Relaxed surfaces of Cu6Au3Ge (P21/m)

Miller indices refer to the conventional cell with roughly a = 7.3 Å, b = 4.5 Å, c = 9.5 Å, beta = 111.2°. A slab's termination, or an adsorbate's site, needn't be the most stable one. Unless it was free, the lattice is the bulk crystal's, which may come from another functional.

A (001) slab (6 Au, 12 Cu and 2 Ge atoms), relaxed in RPBE:
20
Lattice="4.4986 0 0 0 7.3245 0 0 0 22.4798" pbc="T T F"
Cu 1.125 7.186 7.359
Ge 3.374 5.944 7.459
Au 1.125 2.429 7.991
Cu 3.374 1 8.275
Cu 1.125 5.212 8.827
Au 3.374 3.791 9.05
Cu 1.125 0.464 9.797
Cu 3.374 6.338 10.074
Cu 1.125 3.141 10.663
Au 3.374 1.582 10.962
Au 1.125 5.742 11.518
Cu 3.374 4.184 11.817
Cu 1.125 0.986 12.406
Cu 3.374 6.86 12.683
Au 1.125 3.533 13.43
Cu 3.374 2.113 13.652
Cu 1.125 6.324 14.205
Au 3.374 4.895 14.489
Ge 1.125 1.38 15.021
Cu 3.374 0.138 15.121

A (001) slab with Cl added as an adsorbate (12 Au, 1 Cl, 24 Cu and 4 Ge atoms), relaxed in RPBE with the first 24 atoms held:
41
Lattice="4.4986 7.3245 0 -4.4986 7.3245 0 0 0 22.4798" pbc="T T F"
Cu -3.374 7.186 6.109
Cu 1.125 7.186 6.109
Ge -1.125 5.944 6.209
Ge 3.374 5.944 6.209
Au 1.125 2.429 6.741
Au 1.125 9.754 6.741
Cu -1.125 8.325 7.025
Cu 3.374 8.325 7.025
Cu 1.125 5.212 7.577
Cu 1.125 12.536 7.577
Au -1.125 3.791 7.8
Au -1.125 11.116 7.8
Cu -3.374 7.789 8.547
Cu 1.125 7.789 8.547
Cu -1.125 6.338 8.824
Cu 3.374 6.338 8.824
Cu 1.125 3.141 9.413
Cu 1.125 10.465 9.413
Au -1.125 8.907 9.712
Au 3.374 8.907 9.712
Au -3.374 5.742 10.268
Au 1.125 5.742 10.268
Cu -1.125 4.184 10.567
Cu -1.125 11.508 10.567
Cu -3.37 8.312 11.138
Cu 1.12 8.312 11.138
Cu 3.374 6.865 11.421
Cu -1.125 6.871 11.488
Au 1.166 3.529 12.15
Au 1.083 10.854 12.15
Cu -1.125 2.139 12.38
Cu -1.125 9.304 12.474
Cu -3.387 6.357 12.916
Cu 1.137 6.357 12.916
Au -1.125 4.819 13.207
Au -1.125 12.234 13.244
Ge -3.371 8.744 13.755
Ge 1.122 8.744 13.755
Cu 3.374 7.489 13.851
Cu -1.125 7.45 14.114
Cl -1.125 5.858 15.691

A (001) slab with Cl added as an adsorbate (12 Au, 1 Cl, 24 Cu and 4 Ge atoms), relaxed in RPBE with the first 24 atoms held:
41
Lattice="4.4986 7.3245 0 -4.4986 7.3245 0 0 0 22.4798" pbc="T T F"
Cu -3.374 7.186 6.109
Cu 1.125 7.186 6.109
Ge -1.125 5.944 6.209
Ge 3.374 5.944 6.209
Au 1.125 2.429 6.741
Au 1.125 9.754 6.741
Cu -1.125 8.325 7.025
Cu 3.374 8.325 7.025
Cu 1.125 5.212 7.577
Cu 1.125 12.536 7.577
Au -1.125 3.791 7.8
Au -1.125 11.116 7.8
Cu -3.374 7.789 8.547
Cu 1.125 7.789 8.547
Cu -1.125 6.338 8.824
Cu 3.374 6.338 8.824
Cu 1.125 3.141 9.413
Cu 1.125 10.465 9.413
Au -1.125 8.907 9.712
Au 3.374 8.907 9.712
Au -3.374 5.742 10.268
Au 1.125 5.742 10.268
Cu -1.125 4.184 10.567
Cu -1.125 11.508 10.567
Cu 1.125 8.334 11.095
Cu -3.374 8.331 11.157
Cu -1.131 6.858 11.411
Cu 3.38 6.858 11.411
Au 1.125 3.565 12.186
Au 1.125 10.839 12.181
Cu -1.118 2.119 12.401
Cu -1.131 9.443 12.401
Cu -3.374 6.359 12.962
Cu 1.125 6.374 13.031
Au -1.129 4.913 13.22
Au -1.12 12.238 13.22
Cu -1.143 7.463 13.85
Cu 3.393 7.463 13.85
Ge -3.374 8.752 13.779
Ge 1.125 8.764 13.872
Cl 1.125 9.471 16.027

A (001) slab with OH added as an adsorbate (12 Au, 24 Cu, 4 Ge, 1 H and 1 O atoms), relaxed in RPBE with the first 24 atoms held:
42
Lattice="4.4986 7.3245 0 -4.4986 7.3245 0 0 0 22.4798" pbc="T T F"
Cu -3.374 7.186 6.109
Cu 1.125 7.186 6.109
Ge -1.125 5.944 6.209
Ge 3.374 5.944 6.209
Au 1.125 2.429 6.741
Au 1.125 9.754 6.741
Cu -1.125 8.325 7.025
Cu 3.374 8.325 7.025
Cu 1.125 5.212 7.577
Cu 1.125 12.536 7.577
Au -1.125 3.791 7.8
Au -1.125 11.116 7.8
Cu -3.374 7.789 8.547
Cu 1.125 7.789 8.547
Cu -1.125 6.338 8.824
Cu 3.374 6.338 8.824
Cu 1.125 3.141 9.413
Cu 1.125 10.465 9.413
Au -1.125 8.907 9.712
Au 3.374 8.907 9.712
Au -3.374 5.742 10.268
Au 1.125 5.742 10.268
Cu -1.125 4.184 10.567
Cu -1.125 11.508 10.567
Cu 1.125 8.337 11.093
Cu -3.374 8.328 11.159
Cu -1.132 6.852 11.406
Cu 3.381 6.852 11.406
Au 1.125 3.563 12.184
Au 1.125 10.836 12.198
Cu -1.115 2.114 12.399
Cu -1.134 9.438 12.399
Cu -3.374 6.337 12.96
Cu 1.125 6.39 13.054
Au -1.125 4.904 13.227
Au -1.124 12.228 13.227
Cu -1.163 7.451 13.84
Cu 3.412 7.451 13.84
Ge -3.374 8.739 13.771
Ge 1.125 8.759 13.862
O 1.125 9.321 15.617
H 1.125 10.293 15.673

A (001) slab with OH added as an adsorbate (12 Au, 24 Cu, 4 Ge, 1 H and 1 O atoms), relaxed in RPBE with the first 24 atoms held:
42
Lattice="4.4986 7.3245 0 -4.4986 7.3245 0 0 0 22.4798" pbc="T T F"
Cu -3.374 7.186 6.109
Cu 1.125 7.186 6.109
Ge -1.125 5.944 6.209
Ge 3.374 5.944 6.209
Au 1.125 2.429 6.741
Au 1.125 9.754 6.741
Cu -1.125 8.325 7.025
Cu 3.374 8.325 7.025
Cu 1.125 5.212 7.577
Cu 1.125 12.536 7.577
Au -1.125 3.791 7.8
Au -1.125 11.116 7.8
Cu -3.374 7.789 8.547
Cu 1.125 7.789 8.547
Cu -1.125 6.338 8.824
Cu 3.374 6.338 8.824
Cu 1.125 3.141 9.413
Cu 1.125 10.465 9.413
Au -1.125 8.907 9.712
Au 3.374 8.907 9.712
Au -3.374 5.742 10.268
Au 1.125 5.742 10.268
Cu -1.125 4.184 10.567
Cu -1.125 11.508 10.567
Cu -3.351 8.327 11.124
Cu 1.125 8.341 11.156
Cu 3.346 6.866 11.407
Cu -1.115 6.883 11.477
Au 1.115 3.509 12.223
Au 1.064 10.926 12.202
Cu -1.12 9.404 12.335
Cu -1.221 2.173 12.381
Cu -3.394 6.374 12.953
Cu 1.081 6.38 12.977
Au -1.147 4.926 13.23
Au -1.178 12.259 13.242
Ge -3.565 8.715 13.763
Ge 1.141 8.769 13.768
Cu 3.296 7.481 13.866
Cu -1.073 7.469 13.992
O -2.325 8.637 15.281
H -1.915 9.51 15.42

A (001) slab (12 Au, 24 Cu and 4 Ge atoms), relaxed in r2SCAN:
40
Lattice="4.3975 0 0 0 7.1559 0 0 0 31.0745" pbc="T T F"
Cu 1.099 7.079 7.368
Ge 3.298 5.904 7.492
Au 1.099 2.425 7.934
Cu 3.298 1.045 8.319
Cu 1.099 5.128 8.755
Au 3.298 3.746 9.029
Cu 1.099 0.497 9.753
Cu 3.298 6.238 10.033
Cu 1.099 3.051 10.505
Au 3.298 1.56 10.957
Au 1.099 5.599 11.386
Cu 3.298 4.105 11.721
Cu 1.099 0.878 12.326
Cu 3.298 6.62 12.652
Au 1.099 3.377 13.111
Cu 3.298 1.881 13.589
Cu 1.099 6.041 14.019
Au 3.298 4.599 14.413
Ge 1.099 1.259 14.843
Cu 3.298 7.093 15.226
Cu 1.099 3.772 15.849
Ge 3.298 2.45 16.231
Au 1.099 6.266 16.661
Cu 3.298 4.824 17.055
Cu 1.099 1.828 17.485
Au 3.298 0.332 17.963
Cu 1.099 4.244 18.423
Cu 3.298 2.831 18.749
Cu 1.099 6.76 19.353
Au 3.298 5.266 19.688
Au 1.099 2.149 20.117
Cu 3.298 0.658 20.57
Cu 1.099 4.627 21.042
Cu 3.298 3.212 21.321
Au 1.099 7.119 22.046
Cu 3.298 5.737 22.32
Cu 1.099 2.664 22.755
Au 3.298 1.284 23.14
Ge 1.099 4.961 23.583
Cu 3.298 3.786 23.707

A (101) slab (18 Au, 36 Cu and 6 Ge atoms), relaxed in r2SCAN:
60
Lattice="4.3975 0 0 0 13.7579 0 0 0 26.3051" pbc="T T F"
Ge 3.298 9.629 7.228
Cu 3.298 1.345 7.297
Au 3.298 4.026 7.262
Au 3.298 6.884 7.254
Au 3.298 12.418 7.259
Cu 1.099 0.076 7.7
Cu 1.099 2.612 7.693
Cu 1.099 5.475 7.697
Cu 1.099 10.864 7.725
Cu 1.099 8.374 7.761
Cu 3.298 0.077 9.436
Cu 3.298 8.343 9.428
Cu 3.298 10.893 9.423
Cu 3.298 2.62 9.485
Cu 3.298 5.498 9.457
Ge 1.099 1.333 9.948
Au 1.099 12.316 9.941
Au 1.099 4.067 9.976
Au 1.099 6.928 9.996
Cu 1.099 9.621 10.033
Cu 3.298 6.877 11.654
Au 3.298 9.563 11.73
Ge 3.298 1.36 11.828
Au 3.298 4.183 11.801
Au 3.298 12.406 11.77
Cu 1.099 2.619 12.34
Cu 1.099 5.595 12.318
Cu 1.099 8.191 12.282
Cu 1.099 10.971 12.286
Cu 1.099 0.1 12.369
Cu 3.298 8.143 13.936
Cu 3.298 0.052 14.023
Cu 3.298 2.648 13.987
Cu 3.298 5.624 13.965
Cu 3.298 11.03 14.019
Au 1.099 4.06 14.504
Ge 1.099 6.883 14.477
Au 1.099 9.595 14.535
Au 1.099 12.438 14.575
Cu 1.099 1.366 14.651
Au 3.298 1.315 16.309
Au 3.298 4.176 16.329
Cu 3.298 12.379 16.272
Ge 3.298 6.91 16.357
Au 3.298 9.685 16.364
Cu 1.099 2.745 16.849
Cu 1.099 5.623 16.82
Cu 1.099 8.166 16.869
Cu 1.099 11.108 16.882
Cu 1.099 13.658 16.877
Cu 3.298 13.627 18.544
Cu 3.298 2.768 18.608
Cu 3.298 5.631 18.612
Cu 3.298 8.167 18.605
Cu 3.298 11.136 18.58
Au 1.099 4.217 19.043
Cu 1.099 6.898 19.008
Au 1.099 9.583 19.046
Au 1.099 1.359 19.051
Ge 1.099 12.372 19.077

A (010) slab (18 Au, 36 Cu and 6 Ge atoms), relaxed in r2SCAN:
60
Lattice="7.1559 0 0 -3.4469 8.7669 0 0 0 25.2137" pbc="T T F"
Ge 2.314 4.933 6.933
Au 0.18 6.678 7.002
Au 4.551 3.169 7.061
Au -1.994 8.498 7.11
Cu 4.054 0.526 7.179
Cu 6.542 1.403 7.205
Cu 1.863 2.347 7.16
Cu -0.104 3.952 7.171
Cu 4.678 5.851 7.198
Cu 2.71 7.504 7.207
Cu 1.729 6.249 9.235
Cu -0.456 8.04 9.244
Cu 0.837 1.131 9.296
Au 3.348 1.904 9.343
Cu 6.006 2.765 9.302
Ge 1.256 3.689 9.298
Cu 3.649 4.655 9.255
Au -0.982 5.399 9.322
Cu 4.182 7.209 9.348
Au 5.562 0.112 9.372
Cu -0.566 1.475 11.5
Cu 1.891 2.417 11.516
Au 4.594 3.291 11.487
Cu -0.044 4.047 11.497
Ge 2.449 5.069 11.52
Cu 4.81 5.937 11.542
Au 0.316 6.778 11.463
Au -1.908 8.566 11.463
Cu 4.117 0.632 11.553
Cu 2.816 7.592 11.562
Cu 0.893 1.175 13.652
Cu -1.101 2.83 13.671
Ge 1.26 3.698 13.694
Cu 3.753 4.72 13.717
Au -0.885 5.476 13.727
Cu 1.818 6.35 13.698
Cu 4.275 7.292 13.713
Cu -0.408 8.135 13.661
Au 5.617 0.201 13.751
Au 3.393 1.989 13.751
Au -1.853 8.655 15.842
Cu -0.473 1.558 15.865
Au 4.691 3.368 15.891
Ge 2.453 5.078 15.916
Cu -2.297 6.002 15.912
Au 0.361 6.863 15.871
Cu 2.872 7.636 15.918
Cu 4.165 0.727 15.97
Cu 1.98 2.518 15.978
Cu 0.06 4.112 15.959
Cu 0.999 1.263 18.007
Cu -0.969 2.916 18.015
Cu 3.813 4.815 18.042
Cu -2.833 7.364 18.009
Cu -0.345 8.241 18.035
Au 5.703 0.269 18.103
Cu 1.846 6.42 18.053
Au 3.529 2.089 18.212
Au -0.842 5.597 18.153
Ge 1.395 3.834 18.28

A (100) slab (12 Au, 24 Cu and 4 Ge atoms), relaxed in r2SCAN:
40
Lattice="4.3975 0 0 0 9.4202 0 0 0 26.4262" pbc="T T F"
Au 1.099 6.3 7.17
Cu 1.099 1.64 7.436
Ge 3.298 2.846 7.414
Cu 3.298 7.712 7.519
Cu 1.099 3.853 8.346
Au 1.099 8.72 8.49
Cu 3.298 0.71 8.59
Au 3.298 5.292 8.585
Cu 1.099 6.378 9.821
Cu 1.099 1.571 9.898
Cu 3.298 2.989 9.932
Cu 3.298 7.807 9.99
Au 1.099 3.998 11.011
Cu 1.099 8.651 11.13
Cu 3.298 5.596 11.22
Au 3.298 0.706 11.283
Ge 1.099 6.424 12.327
Cu 1.099 1.706 12.467
Cu 3.298 7.785 12.568
Au 3.298 3.232 12.678
Au 1.099 8.807 13.748
Cu 1.099 4.254 13.859
Cu 3.298 0.913 13.96
Ge 3.298 5.614 14.099
Au 1.099 1.912 15.143
Cu 1.099 6.443 15.206
Cu 3.298 3.388 15.297
Au 3.298 8.04 15.415
Cu 1.099 4.232 16.436
Cu 3.298 1.048 16.528
Cu 1.099 9.049 16.494
Cu 3.298 5.661 16.606
Cu 1.099 1.908 17.836
Au 1.099 6.747 17.841
Au 3.298 3.319 17.936
Cu 3.298 8.186 18.08
Cu 1.099 4.327 18.907
Cu 3.298 0.978 18.99
Ge 1.099 9.193 19.012
Au 3.298 5.739 19.257
